Relaxed structures from a DFT study of Co on Ge's site in GeSi3 (P-4m2)

They can include metastable forms and reference structures, such as a clean host or a free molecule. Learned potentials proposed many of the starting structures, and made any amorphous part.

A periodic cell (CoGe11Si36, charge -1), relaxed in r2SCAN:
48
Lattice="-3.8855 -7.7711 -5.4926 3.8855 -7.7711 5.4926 -7.7711 3.8855 5.4926" pbc="T T T"
Si -1.975 -9.705 -2.731
Si -5.827 -5.819 -2.709
Si -1.962 -5.811 -2.715
Si -1.914 -11.678 -1.416
Si -5.849 -7.764 -1.378
Si -1.928 -7.766 -1.384
Si -5.901 -3.871 -1.373
Si -1.963 -3.857 -1.386
Ge -3.855 -11.675 -0.005
Ge -3.887 -7.762 0.008
Ge 0.009 -7.775 0.011
Ge -7.928 -3.885 -0.019
Ge -3.921 -3.866 0.026
Ge -0.018 -3.764 0.029
Si 0.026 -9.768 1.401
Si -3.877 -9.724 1.389
Si -7.817 -5.818 1.4
Si -3.888 -5.826 1.415
Si 0.022 -5.794 1.402
Si -7.813 -1.948 1.391
Si -3.877 -1.918 1.416
Si -0.017 -1.698 1.39
Si -0.015 -13.807 1.451
Si -5.841 -9.735 2.695
Si -1.928 -9.727 2.74
Si -5.855 -5.837 2.735
Si -1.922 -5.826 2.747
Si -5.855 -1.929 2.727
Si -1.928 -1.929 2.763
Si -6.086 -11.674 4.05
Si -5.825 -7.808 4.056
Si -1.855 -7.783 4.077
Si 2.236 -7.789 4.112
Si -5.834 -3.885 4.068
Si -1.923 -3.888 4.089
Si -5.875 0.025 4.065
Ge -3.85 -7.801 5.444
Co -7.727 -11.613 5.515
Ge -7.748 -7.902 5.508
Ge 0.159 -7.779 5.462
Ge -3.885 -3.895 5.47
Ge -3.928 0.018 5.478
Si -3.886 -5.864 6.843
Si -3.896 -1.933 6.849
Si 0.03 -5.846 6.888
Si -5.799 -5.829 8.221
Si -1.948 -5.831 8.179
Si -5.799 -1.963 8.234

A periodic cell (CoGe11Si36, charge -1, atomic moments summing to 1.4 μB), relaxed in r2SCAN:
48
Lattice="-3.8855 -7.7711 -5.4926 3.8855 -7.7711 5.4926 -7.7711 3.8855 5.4926" pbc="T T T"
Si -1.955 -9.703 -2.756
Si -5.818 -5.839 -2.753
Si -1.958 -5.837 -2.763
Si -1.94 -11.668 -1.426
Si -5.847 -7.769 -1.393
Si -1.932 -7.771 -1.401
Si -5.83 -3.888 -1.406
Si -1.942 -3.873 -1.422
Ge -0.004 -11.754 -0.001
Ge -3.886 -7.768 -0.003
Ge 0.003 -7.773 0.005
Ge -7.8 -3.887 -0.032
Ge -3.882 -3.875 -0.003
Si -0.011 -13.804 1.369
Si 0.011 -9.752 1.404
Si -3.89 -9.72 1.395
Si -7.777 -5.815 1.399
Si -3.887 -5.826 1.397
Si 0.005 -5.795 1.398
Si -7.776 -1.952 1.39
Si -3.882 -1.927 1.396
Si 0.006 -1.74 1.36
Si -1.941 -9.721 2.739
Si -5.834 -5.833 2.747
Si -1.941 -5.825 2.742
Si -5.833 -1.939 2.74
Si -1.926 -1.925 2.734
Si -5.827 -9.746 2.751
Si 1.94 -5.849 2.75
Si -5.835 -7.793 4.077
Si -1.931 -7.775 4.084
Si -5.826 -3.885 4.086
Si -1.932 -3.879 4.078
Si -5.835 0.015 4.076
Si -5.952 -11.664 4.161
Si 2.068 -7.766 4.166
Ge -3.885 -7.777 5.481
Ge 0.035 -7.772 5.463
Ge -3.876 -3.886 5.489
Ge 0.013 -3.894 5.487
Ge -3.902 0.002 5.504
Ge -7.774 0.091 5.487
Si -3.881 -5.836 6.892
Si -0.001 -5.838 6.891
Si -3.888 -1.946 6.899
Si -5.822 -5.807 8.243
Si -1.938 -5.804 8.24
Co -3.884 -3.882 10.958

A periodic cell (CoGe11Si36, charge +1), relaxed in r2SCAN:
48
Lattice="-3.8855 -7.7711 -5.4926 3.8855 -7.7711 5.4926 -7.7711 3.8855 5.4926" pbc="T T T"
Co -3.874 -7.774 -5.403
Si -5.83 -5.846 -2.758
Si -1.947 -11.649 -1.395
Si -5.829 -7.774 -1.399
Si -1.957 -7.78 -1.396
Si -5.856 -3.893 -1.404
Si -1.973 -3.901 -1.413
Ge -3.882 -11.648 0.017
Ge -3.897 -7.778 0.017
Ge -7.833 -3.897 0.01
Ge -3.909 -3.892 0.007
Si -0.019 -13.669 1.326
Si -0.01 -1.892 1.332
Si -3.898 -9.722 1.433
Si -7.77 -5.837 1.41
Si -3.88 -5.834 1.408
Si 0.018 -5.842 1.443
Si -7.772 -1.942 1.399
Si -3.885 -1.943 1.4
Si 0.016 -9.701 1.453
Si -9.73 -5.816 2.718
Si -5.822 -5.824 2.748
Si -9.732 -1.973 2.708
Si -5.83 -1.952 2.736
Si -1.94 -1.928 2.726
Si -5.86 -9.716 2.776
Si -1.943 -9.718 2.761
Si -1.936 -5.826 2.755
Si -5.806 -7.767 4.091
Si -1.9 -7.77 4.097
Si -5.821 -3.885 4.09
Si -1.924 -3.879 4.087
Si -5.834 -0.009 4.078
Si -6.014 -11.648 4.193
Si 2.136 -7.761 4.219
Ge -7.754 -7.763 5.474
Ge -3.855 -7.773 5.494
Ge 0.06 -7.758 5.52
Ge -7.767 -3.889 5.484
Ge -3.874 -3.877 5.488
Ge -7.781 -0.01 5.458
Ge -3.895 0.007 5.485
Si -3.881 -5.825 6.891
Si -0.02 -5.806 6.928
Si -3.882 -1.936 6.889
Si -5.789 -5.823 8.273
Si -1.982 -5.816 8.271
Si -5.789 -1.939 8.268

A periodic cell (CoGe11Si36, charge -3), relaxed in r2SCAN:
48
Lattice="-3.8855 -7.7711 -5.4926 3.8855 -7.7711 5.4926 -7.7711 3.8855 5.4926" pbc="T T T"
Si -3.895 -6.209 -4.165
Si -1.975 -9.714 -2.76
Si -5.787 -5.853 -2.774
Si -1.985 -5.842 -2.768
Si -1.931 -11.686 -1.439
Si -5.85 -7.777 -1.402
Si -1.918 -7.777 -1.411
Si -5.811 -3.903 -1.413
Si -1.916 -3.875 -1.433
Ge -0.02 -11.838 0.029
Ge -3.879 -7.783 -0.011
Ge -0.003 -7.781 0.014
Ge -7.777 -3.891 -0.049
Ge -3.865 -3.882 -0.014
Ge 0.005 -3.742 0.024
Si 0.03 -1.6 1.321
Si 0.018 -9.79 1.382
Si -3.898 -9.74 1.387
Si -7.783 -5.816 1.4
Si -3.888 -5.837 1.39
Si 0.005 -5.778 1.376
Si -7.785 -1.97 1.396
Si -3.871 -1.931 1.389
Si -1.938 -9.738 2.73
Si -1.943 -5.838 2.738
Si -5.829 -1.939 2.739
Si -1.89 -1.927 2.712
Si -5.816 -9.792 2.765
Si 1.935 -9.678 2.757
Si -5.841 -5.853 2.751
Si 1.918 -5.884 2.759
Si -5.859 -7.822 4.081
Si -1.958 -7.792 4.078
Si -5.83 -3.892 4.085
Si -1.943 -3.883 4.063
Si -5.834 0.015 4.084
Si -5.952 -11.687 4.205
Si 2.065 -7.775 4.181
Ge 0.023 -7.793 5.43
Ge -3.905 -7.784 5.487
Ge -3.878 -3.902 5.493
Ge 0.01 -3.918 5.472
Ge -3.894 -0.013 5.516
Si 0.007 -5.869 6.878
Si -3.881 -5.845 6.912
Si -3.892 -1.964 6.918
Si -1.913 -5.793 8.246
Co -3.895 -3.901 10.862

A periodic cell (CoGe11Si36, charge -3, atomic moments summing to 1.4 μB), relaxed in r2SCAN:
48
Lattice="-3.8855 -7.7711 -5.4926 3.8855 -7.7711 5.4926 -7.7711 3.8855 5.4926" pbc="T T T"
Si -1.976 -9.73 -2.757
Si -5.765 -5.824 -2.773
Si -1.962 -5.797 -2.738
Si -1.917 -11.683 -1.419
Si -5.831 -7.769 -1.425
Si -1.932 -7.769 -1.429
Si -5.84 -3.897 -1.395
Si -1.91 -3.858 -1.403
Ge -3.862 -11.677 0.005
Ge -0.006 -11.737 0.043
Ge -7.77 -7.764 -0.004
Ge -3.88 -7.777 -0.006
Ge -0.008 -7.766 -0.008
Ge -7.84 -3.876 -0.045
Ge -3.872 -3.868 -0.003
Ge 0.005 -3.794 0.053
Si 0.053 -13.792 1.339
Si 0.046 -1.709 1.3
Si -3.907 -9.724 1.41
Si 0 -9.739 1.368
Si -7.788 -5.807 1.396
Si -3.882 -5.827 1.395
Si 0.008 -5.803 1.374
Si -7.782 -1.958 1.402
Si -3.851 -1.921 1.4
Si -1.938 -9.727 2.74
Si 1.921 -9.698 2.728
Si 1.929 -5.866 2.742
Si -5.837 -5.84 2.743
Si -1.931 -5.833 2.742
Si -5.816 -1.929 2.735
Si -1.866 -1.942 2.714
Si -5.842 -9.788 2.788
Si -5.854 -7.799 4.078
Si -1.933 -7.784 4.085
Si 2.087 -7.791 4.088
Si -5.82 -3.884 4.081
Si -1.926 -3.881 4.077
Si -5.845 0.017 4.083
Si -6.085 -11.668 4.259
Ge 0.067 -7.769 5.445
Ge -3.891 -7.782 5.482
Co 3.762 -7.739 5.493
Ge -3.871 -3.891 5.495
Si -3.882 -5.846 6.898
Si 0.009 -5.85 6.911
Si -3.887 -1.936 6.897
Si -1.941 -5.773 8.275

A periodic cell (CoGe11Si36, charge -2, atomic moments summing to 0.7 μB), relaxed in r2SCAN:
48
Lattice="-3.8855 -7.7711 -5.4926 3.8855 -7.7711 5.4926 -7.7711 3.8855 5.4926" pbc="T T T"
Si -5.785 -5.853 -2.76
Si -1.94 -9.727 -2.732
Si -1.948 -5.838 -2.745
Si -1.925 -11.7 -1.428
Si -5.842 -7.777 -1.391
Si -1.922 -7.782 -1.396
Si -5.829 -3.905 -1.403
Si -1.929 -3.868 -1.427
Ge -7.826 -3.898 -0.053
Ge -0.001 -11.82 0.014
Ge -3.882 -7.789 0.007
Ge -3.871 -3.88 -0.004
Ge -0.002 -3.752 0.013
Si 0.033 -13.901 1.371
Si 0.007 -9.788 1.37
Si -3.904 -9.746 1.407
Si -7.777 -5.819 1.396
Si -3.884 -5.836 1.397
Si -0.003 -5.781 1.363
Si -7.774 -1.971 1.384
Si -3.857 -1.928 1.393
Si 0.062 -1.672 1.371
Si -1.935 -9.743 2.731
Si -5.835 -5.85 2.744
Si -1.932 -5.835 2.736
Si -5.822 -1.939 2.729
Si -1.887 -1.927 2.727
Si -5.844 -9.796 2.77
Si -5.845 -7.82 4.069
Si -1.926 -7.793 4.072
Si 2.055 -7.771 4.067
Si -5.822 -3.893 4.074
Si -1.921 -3.886 4.068
Si -5.843 0.013 4.073
Si -6.054 -11.687 4.234
Ge 0.056 -7.778 5.443
Ge -3.884 -7.795 5.467
Co 3.763 -7.79 5.456
Ge -7.764 -3.896 5.495
Ge -3.87 -3.899 5.478
Ge 0.023 -3.915 5.486
Ge -3.902 -0.003 5.499
Si -3.875 -5.854 6.88
Si 0.01 -5.856 6.899
Si -3.888 -1.954 6.887
Si -5.837 -5.822 8.206
Si -5.851 -1.968 8.203
Si -1.938 -5.792 8.251

A periodic cell (CoGe11Si36, charge -2, atomic moments summing to 2 μB), relaxed in r2SCAN:
48
Lattice="-3.8855 -7.7711 -5.4926 3.8855 -7.7711 5.4926 -7.7711 3.8855 5.4926" pbc="T T T"
Co -3.88 -7.764 -5.474
Si -1.981 -9.725 -2.774
Si -5.796 -5.825 -2.771
Si -1.977 -5.817 -2.767
Si -1.932 -11.665 -1.418
Si -5.83 -7.771 -1.426
Si -1.938 -7.773 -1.433
Si -5.839 -3.889 -1.409
Si -1.928 -3.88 -1.416
Ge -0.008 -11.691 0.024
Ge -3.88 -7.771 -0.012
Ge -0.007 -7.768 -0.002
Ge -7.815 -3.884 -0.037
Ge -3.882 -3.873 -0.01
Ge -0.002 -3.849 0.023
Si 0.003 -13.725 1.319
Si -0.002 -1.809 1.308
Si -3.892 -9.716 1.395
Si 0.012 -9.722 1.399
Si -7.784 -5.815 1.394
Si -3.884 -5.824 1.39
Si 0.013 -5.82 1.402
Si -7.786 -1.957 1.397
Si -3.877 -1.931 1.395
Si -1.94 -9.712 2.742
Si -5.833 -5.833 2.741
Si -1.94 -5.833 2.746
Si -5.83 -1.937 2.737
Si -1.91 -1.948 2.722
Si -5.827 -9.746 2.762
Si 1.944 -9.685 2.767
Si 1.945 -5.865 2.769
Si -5.845 -7.783 4.081
Si -1.935 -7.776 4.096
Si -5.826 -3.885 4.084
Si -1.944 -3.883 4.083
Si -5.841 0.01 4.08
Si -5.985 -11.655 4.176
Si 2.112 -7.78 4.182
Ge -3.893 -7.777 5.492
Ge 0.053 -7.773 5.458
Ge -3.884 -3.889 5.505
Ge 0.009 -3.899 5.492
Ge -3.886 0.005 5.486
Si -3.885 -5.84 6.905
Si 0.001 -5.844 6.897
Si -3.887 -1.934 6.9
Si -1.938 -5.795 8.257

A periodic cell (CoGe11Si36, atomic moments summing to 0.8 μB), relaxed in r2SCAN:
48
Lattice="-3.8855 -7.7711 -5.4926 3.8855 -7.7711 5.4926 -7.7711 3.8855 5.4926" pbc="T T T"
Co -3.853 -7.767 -5.44
Si -1.957 -9.705 -2.731
Si -5.829 -5.832 -2.725
Si -1.956 -5.833 -2.735
Si -1.927 -11.665 -1.394
Si -5.843 -7.767 -1.379
Si -1.94 -7.77 -1.377
Si -5.884 -3.882 -1.382
Si -1.972 -3.878 -1.386
Ge -3.867 -11.665 0.013
Ge -3.893 -7.766 0.018
Ge 0.008 -7.772 0.014
Ge -7.892 -3.884 -0.004
Ge -3.922 -3.876 0.026
Ge -0.018 -3.816 0.01
Si -0.015 -13.742 1.407
Si -3.881 -9.721 1.409
Si 0.022 -9.74 1.429
Si -7.798 -5.82 1.407
Si -3.887 -5.828 1.419
Si 0.02 -5.81 1.428
Si -7.793 -1.944 1.401
Si -3.882 -1.928 1.419
Si -0.018 -1.798 1.405
Si -5.843 -9.717 2.726
Si -5.843 -5.826 2.746
Si -5.845 -1.937 2.741
Si -1.933 -9.724 2.753
Si -1.929 -5.827 2.757
Si -1.944 -1.937 2.769
Si -6.048 -11.654 4.092
Si -5.815 -7.786 4.075
Si -1.869 -7.78 4.091
Si 2.185 -7.774 4.148
Si -5.83 -3.882 4.087
Si -1.928 -3.891 4.103
Si -5.859 0.014 4.081
Ge -7.746 -7.845 5.499
Ge -3.848 -7.792 5.467
Ge 0.121 -7.771 5.493
Ge -3.885 -3.891 5.49
Ge -3.916 0.016 5.488
Si -3.885 -5.854 6.868
Si 0.008 -5.83 6.911
Si -3.888 -1.932 6.87
Si -5.794 -5.836 8.248
Si -1.962 -5.829 8.22
Si -5.793 -1.943 8.251

A periodic cell (CoGe23Si72, charge -1, atomic moments summing to 1.4 μB), relaxed in r2SCAN:
96
Lattice="7.7711 0 -10.9852 3.8855 11.6566 -5.4926 7.7711 3.8855 10.9852" pbc="T T T"
Si 9.768 9.741 -13.77
Si 9.725 7.785 -12.415
Si 9.707 11.657 -12.392
Si 13.611 11.655 -12.384
Ge 7.759 3.813 -10.969
Ge 11.653 7.767 -10.99
Ge 7.769 11.653 -10.982
Ge 11.656 11.655 -10.991
Si 7.705 1.788 -9.623
Si 7.765 5.797 -9.596
Si 11.65 5.819 -9.589
Si 7.769 9.696 -9.598
Si 11.654 9.712 -9.586
Si 15.562 13.612 -9.567
Si 9.666 1.914 -8.272
Si 5.819 1.953 -8.223
Si 9.704 5.815 -8.246
Si 9.705 9.714 -8.247
Si 13.6 9.717 -8.243
Si 5.816 3.887 -6.882
Si 9.698 3.859 -6.918
Si 5.825 7.765 -6.906
Si 9.702 7.768 -6.91
Si 13.599 7.772 -6.902
Si 9.683 11.651 -6.892
Si 13.601 11.66 -6.896
Si 5.674 11.576 -6.837
Ge 3.875 3.897 -5.473
Ge 7.768 3.882 -5.492
Ge 11.642 3.879 -5.507
Ge 3.9 7.844 -5.477
Ge 7.766 7.769 -5.495
Ge 11.646 7.774 -5.51
Ge 7.704 11.638 -5.514
Ge 11.645 11.658 -5.501
Ge 15.552 11.667 -5.495
Si 3.858 1.936 -4.071
Si 7.767 1.937 -4.087
Si 7.765 5.826 -4.089
Si 11.645 5.832 -4.111
Si 3.88 5.862 -4.092
Si 7.771 9.712 -4.087
Si 11.658 9.713 -4.097
Si 15.55 9.717 -4.097
Si 3.965 9.878 -4.15
Si 11.656 13.6 -4.094
Si 15.572 13.619 -4.1
Si 9.713 5.827 -2.752
Si 13.582 5.836 -2.771
Si 9.716 9.711 -2.753
Si 13.605 9.715 -2.755
Si 13.615 13.609 -2.763
Si 5.816 1.936 -2.746
Si 9.718 1.948 -2.748
Si 1.944 5.821 -2.742
Si 5.822 5.829 -2.743
Si 5.838 9.706 -2.734
Si 1.923 3.859 -1.405
Si 5.822 3.881 -1.403
Si 9.737 3.889 -1.401
Si 13.74 3.956 -1.364
Si 5.836 7.767 -1.392
Si 9.719 7.77 -1.404
Si 13.605 7.769 -1.414
Si 9.716 11.655 -1.41
Si 13.604 11.662 -1.419
Ge 3.872 3.87 -0.003
Ge 7.779 3.887 -0.008
Ge 11.718 3.897 -0.028
Co 15.533 3.894 -0.007
Ge 7.78 7.771 0.008
Ge 11.664 7.766 -0.003
Ge 15.551 11.638 -0.02
Ge 7.78 11.669 0.009
Ge 11.661 11.66 -0.009
Si 3.86 1.919 1.395
Si 7.774 5.825 1.405
Si 11.661 5.821 1.402
Si 7.781 9.72 1.407
Si 11.658 9.715 1.395
Si 11.657 13.595 1.4
Si 5.815 1.939 2.733
Si 5.824 5.826 2.741
Si 9.719 5.831 2.745
Si 13.597 9.706 2.745
Si 13.605 13.588 2.733
Si 9.724 9.735 2.754
Si 9.736 13.656 2.773
Si 5.823 3.88 4.082
Si 9.713 3.887 4.087
Si 9.717 7.781 4.087
Si 9.732 11.69 4.09
Ge 7.767 3.885 5.49
Ge 7.773 7.771 5.487
Si 7.767 5.831 6.894
Si 9.682 5.773 8.275

A periodic cell (CoGe23Si72, charge +1), relaxed in r2SCAN:
96
Lattice="7.7711 0 -10.9852 3.8855 11.6566 -5.4926 7.7711 3.8855 10.9852" pbc="T T T"
Si 9.723 7.782 -12.404
Si 9.71 11.657 -12.387
Si 13.611 11.659 -12.38
Ge 11.65 7.772 -10.988
Ge 11.658 11.655 -10.99
Si 7.77 1.816 -9.668
Si 7.774 5.807 -9.584
Si 11.657 5.821 -9.593
Si 7.765 9.716 -9.571
Si 11.652 9.714 -9.586
Si 15.547 13.614 -9.569
Si 9.704 1.916 -8.264
Si 9.716 5.821 -8.246
Si 9.71 9.701 -8.234
Si 13.593 9.712 -8.242
Si 13.602 13.594 -8.234
Si 5.838 3.873 -6.909
Si 9.697 3.875 -6.912
Si 5.83 7.761 -6.902
Si 9.716 7.756 -6.886
Si 13.602 7.77 -6.9
Si 13.583 11.649 -6.896
Si 9.684 11.651 -6.907
Si 5.699 11.652 -6.824
Ge 7.767 3.876 -5.495
Ge 11.658 3.872 -5.512
Ge 7.768 7.768 -5.494
Ge 11.669 7.761 -5.486
Co 3.888 11.65 -5.495
Ge 7.726 11.655 -5.489
Ge 11.632 11.654 -5.494
Ge 15.535 11.658 -5.499
Si 3.89 9.83 -4.164
Si 3.879 1.934 -4.076
Si 7.772 1.936 -4.091
Si 3.891 5.841 -4.09
Si 7.777 5.823 -4.098
Si 11.657 5.804 -4.09
Si 7.767 9.711 -4.095
Si 11.653 9.71 -4.095
Si 15.54 9.715 -4.097
Si 11.654 13.598 -4.096
Si 15.543 13.595 -4.092
Si 5.835 5.832 -2.753
Si 5.824 9.738 -2.763
Si 9.713 9.714 -2.753
Si 13.599 9.714 -2.756
Si 17.482 9.719 -2.755
Si 9.714 13.596 -2.751
Si 13.596 13.6 -2.752
Si 17.493 13.626 -2.771
Si 5.827 1.946 -2.744
Si 9.72 5.828 -2.747
Si 13.619 5.818 -2.736
Si 1.947 3.886 -1.408
Si 5.841 3.89 -1.403
Si 9.742 3.884 -1.413
Si 5.811 7.776 -1.417
Si 9.715 7.774 -1.408
Si 13.593 7.769 -1.413
Si 9.714 11.654 -1.409
Si 13.598 11.654 -1.412
Si 13.732 3.892 -1.322
Ge 3.891 3.878 -0.006
Ge 7.795 3.887 -0.002
Ge 11.699 3.883 0.009
Ge 15.539 7.736 -0.019
Ge 7.766 7.777 -0.017
Ge 11.657 7.768 -0.002
Ge 7.789 11.662 0.015
Ge 11.657 11.654 -0.006
Ge 15.537 11.653 -0.01
Si 3.883 1.938 1.4
Si 7.764 5.832 1.391
Si 11.655 5.826 1.4
Si 7.766 9.709 1.399
Si 11.649 9.712 1.396
Si 11.652 13.593 1.4
Si 5.825 5.831 2.738
Si 9.706 5.83 2.737
Si 13.603 5.803 2.722
Si 9.71 9.712 2.741
Si 13.593 9.703 2.734
Si 9.736 13.61 2.769
Si 13.573 13.6 2.763
Si 5.832 3.886 4.077
Si 9.704 3.886 4.08
Si 9.712 7.77 4.083
Si 9.71 11.656 4.086
Ge 7.767 3.882 5.493
Ge 11.644 3.884 5.491
Ge 7.771 7.773 5.489
Ge 11.649 7.768 5.486
Ge 11.657 11.69 5.479
Si 7.771 5.828 6.89
Si 9.688 5.821 8.258

A periodic cell (CoGe23Si72, atomic moments summing to 0.8 μB), relaxed in r2SCAN:
96
Lattice="7.7711 0 -10.9852 3.8855 11.6566 -5.4926 7.7711 3.8855 10.9852" pbc="T T T"
Si 9.712 5.827 -13.731
Si 9.721 9.729 -13.733
Si 9.719 7.774 -12.393
Si 9.706 11.656 -12.374
Si 13.609 11.66 -12.37
Co 7.785 0.026 -10.982
Ge 7.778 3.796 -10.974
Ge 11.654 7.769 -10.983
Ge 11.657 11.656 -10.977
Si 7.762 1.787 -9.576
Si 7.768 5.786 -9.588
Si 11.654 5.822 -9.584
Si 7.765 9.703 -9.583
Si 11.65 9.711 -9.578
Si 15.553 13.604 -9.58
Si 5.829 1.936 -8.225
Si 9.706 1.933 -8.23
Si 5.828 5.824 -8.238
Si 9.708 5.822 -8.241
Si 9.703 9.712 -8.235
Si 13.597 9.716 -8.242
Si 5.832 3.887 -6.891
Si 9.708 3.882 -6.895
Si 5.819 7.775 -6.899
Si 9.711 7.765 -6.896
Si 13.598 7.768 -6.907
Si 5.652 11.639 -6.895
Si 9.658 11.655 -6.894
Si 13.587 11.656 -6.897
Ge 3.879 -0.001 -5.485
Ge 3.886 3.909 -5.491
Ge 7.771 3.888 -5.484
Ge 11.657 3.883 -5.496
Ge 7.766 7.77 -5.495
Ge 11.661 7.766 -5.494
Ge 3.881 7.86 -5.486
Ge 7.669 11.653 -5.505
Ge 11.627 11.652 -5.499
Ge 15.539 11.657 -5.494
Si 7.772 1.942 -4.083
Si 3.881 1.953 -4.087
Si 7.776 5.83 -4.085
Si 11.67 5.819 -4.089
Si 3.884 5.874 -4.091
Si 7.755 9.715 -4.096
Si 11.654 9.707 -4.094
Si 15.545 9.707 -4.1
Si 3.881 9.892 -4.124
Si 11.656 13.595 -4.098
Si 15.555 13.603 -4.096
Si 9.706 9.711 -2.757
Si 13.605 9.702 -2.753
Si 13.606 13.597 -2.758
Si 5.822 1.944 -2.743
Si 9.723 1.945 -2.744
Si 5.828 5.839 -2.747
Si 9.728 5.825 -2.747
Si 13.627 5.817 -2.749
Si 5.818 9.738 -2.749
Si 1.944 3.871 -1.408
Si 5.841 3.889 -1.405
Si 9.769 3.885 -1.401
Si 13.788 3.874 -1.384
Si 5.819 7.781 -1.409
Si 9.716 7.77 -1.409
Si 13.613 7.756 -1.405
Si 13.608 11.647 -1.418
Si 9.712 11.651 -1.417
Ge 3.891 3.881 -0.002
Ge 7.802 3.886 -0.005
Ge 11.76 3.882 -0.014
Ge 7.77 7.778 -0.008
Ge 11.664 7.763 -0.007
Ge 11.66 11.642 -0.022
Ge 15.542 11.633 -0.004
Ge 7.785 11.657 0.011
Si 3.866 1.934 1.397
Si 7.776 5.829 1.394
Si 11.674 5.818 1.396
Si 7.776 9.711 1.407
Si 11.663 9.707 1.393
Si 11.659 13.581 1.374
Si 5.821 1.938 2.733
Si 5.83 5.825 2.738
Si 9.725 5.827 2.734
Si 9.725 9.718 2.743
Si 9.738 13.603 2.74
Si 13.584 13.592 2.733
Si 5.824 3.88 4.078
Si 9.717 3.882 4.078
Si 9.725 7.772 4.077
Si 9.716 11.664 4.084
Ge 7.771 3.88 5.478
Ge 7.776 7.773 5.471
Si 7.773 5.832 6.869
Si 9.697 5.818 8.231

A periodic cell (CoGe11Si36, atomic moments summing to 0.8 μB), relaxed in r2SCAN:
48
Lattice="-3.8855 -7.7711 -5.4926 3.8855 -7.7711 5.4926 -7.7711 3.8855 5.4926" pbc="T T T"
Co -3.893 -7.768 -5.446
Si -1.952 -9.71 -2.737
Si -5.827 -5.833 -2.738
Si -1.948 -5.828 -2.742
Si -1.925 -11.672 -1.416
Si -5.837 -7.769 -1.395
Si -1.93 -7.771 -1.394
Si -5.886 -3.884 -1.39
Si -1.966 -3.867 -1.409
Ge -3.86 -11.665 0
Ge -3.884 -7.759 0.002
Ge -7.89 -3.883 -0.01
Ge -3.912 -3.877 0.008
Ge -0.02 -3.803 -0.009
Si 0 -13.738 1.41
Si 0.011 -9.753 1.4
Si -3.877 -9.713 1.398
Si -7.798 -5.824 1.394
Si -3.89 -5.823 1.405
Si 0.014 -5.798 1.401
Si -7.783 -1.941 1.395
Si -3.874 -1.934 1.406
Si -0.002 -1.799 1.405
Si -5.84 -9.728 2.723
Si -1.931 -9.724 2.748
Si -5.846 -5.831 2.732
Si -1.93 -5.821 2.736
Si -5.833 -1.936 2.733
Si -1.935 -1.944 2.759
Si -6.04 -11.66 4.099
Si -5.815 -7.79 4.06
Si -1.879 -7.774 4.079
Si 2.15 -7.775 4.091
Si -5.831 -3.889 4.073
Si -1.918 -3.893 4.094
Si -5.86 0.022 4.064
Ge -7.749 -7.86 5.479
Ge -3.849 -7.793 5.456
Ge 0.117 -7.782 5.473
Ge -7.76 -3.884 5.501
Ge -3.883 -3.884 5.475
Ge -3.915 0.015 5.473
Si -3.886 -5.85 6.851
Si 0.011 -5.836 6.887
Si -3.882 -1.932 6.861
Si -5.81 -5.835 8.214
Si -1.96 -5.819 8.206
Si -5.804 -1.943 8.219

A periodic cell (CoGe11Si36, charge +1), relaxed in HSE06:
48
Lattice="-3.8855 -7.7711 -5.4926 3.8855 -7.7711 5.4926 -7.7711 3.8855 5.4926" pbc="T T T"
Co -3.871 -7.77 -5.398
Si -5.835 -5.851 -2.76
Si -1.955 -11.646 -1.397
Si -5.828 -7.774 -1.396
Si -1.956 -7.782 -1.391
Si -5.858 -3.895 -1.41
Si -1.982 -3.899 -1.42
Ge -3.888 -11.649 0.017
Ge -3.895 -7.776 0.021
Ge -7.833 -3.895 0.007
Ge -3.913 -3.888 0.005
Si -0.016 -13.655 1.336
Si -0.013 -1.904 1.33
Si -3.896 -9.723 1.431
Si -7.773 -5.833 1.405
Si -3.881 -5.829 1.406
Si 0.026 -5.839 1.444
Si -7.766 -1.947 1.4
Si -3.886 -1.945 1.404
Si 0.017 -9.705 1.453
Si -9.732 -5.811 2.717
Si -5.825 -5.825 2.745
Si -9.725 -1.978 2.712
Si -5.828 -1.951 2.744
Si -1.94 -1.926 2.729
Si -5.856 -9.717 2.779
Si -1.943 -9.716 2.762
Si -1.933 -5.825 2.751
Si -5.799 -7.765 4.09
Si -1.895 -7.767 4.096
Si -5.822 -3.889 4.091
Si -1.927 -3.881 4.085
Si -5.826 -0.004 4.079
Si -6.005 -11.651 4.188
Si 2.128 -7.762 4.223
Ge -7.784 -0.013 5.443
Ge -7.756 -7.763 5.463
Ge -3.85 -7.781 5.495
Ge 0.058 -7.762 5.527
Ge -7.766 -3.888 5.488
Ge -3.876 -3.875 5.49
Ge -3.892 0.005 5.492
Si -3.887 -5.828 6.882
Si -0.026 -5.807 6.926
Si -3.878 -1.938 6.893
Si -5.788 -5.818 8.274
Si -1.99 -5.815 8.268
Si -5.783 -1.94 8.275

A periodic cell (CoGe11Si36, charge -1, net moment 2 μB), relaxed in HSE06:
48
Lattice="-3.8855 -7.7711 -5.4926 3.8855 -7.7711 5.4926 -7.7711 3.8855 5.4926" pbc="T T T"
Si -1.939 -9.706 -2.73
Si -5.827 -5.835 -2.735
Si -1.937 -5.822 -2.738
Si -1.938 -11.677 -1.424
Si -5.847 -7.767 -1.377
Si -1.924 -7.763 -1.394
Si -5.835 -3.887 -1.393
Si -1.939 -3.863 -1.405
Ge -0.008 -11.765 -0.004
Ge -3.877 -7.767 -0.002
Ge 0.005 -7.77 0.009
Ge -7.801 -3.878 -0.03
Ge -3.883 -3.88 0.004
Ge -0.003 -3.781 0.001
Si 0 -13.744 1.44
Si 0.009 -9.76 1.389
Si -3.889 -9.719 1.385
Si -7.781 -5.815 1.392
Si -3.889 -5.828 1.402
Si 0.004 -5.786 1.388
Si -7.778 -1.938 1.381
Si -3.881 -1.923 1.389
Si 0.007 -1.796 1.437
Si -5.818 -9.744 2.734
Si -1.941 -9.729 2.732
Si -5.841 -5.831 2.748
Si -1.939 -5.824 2.742
Si 1.926 -5.846 2.738
Si -5.834 -1.93 2.735
Si -1.941 -1.927 2.756
Si -5.899 -11.664 4.103
Si -5.841 -7.799 4.071
Si -1.928 -7.781 4.077
Si 2.017 -7.776 4.096
Si -5.829 -3.878 4.082
Si -1.942 -3.882 4.086
Si -5.835 0.022 4.078
Ge 0.037 -7.772 5.446
Ge -3.887 -7.769 5.466
Ge -3.885 -3.897 5.49
Ge 0.012 -3.894 5.481
Ge -3.905 -0.004 5.51
Si -3.881 -5.844 6.89
Si 0.009 -5.845 6.874
Si -3.893 -1.955 6.895
Si -5.834 -5.822 8.225
Si -1.921 -5.81 8.22
Co -3.885 -3.882 10.968
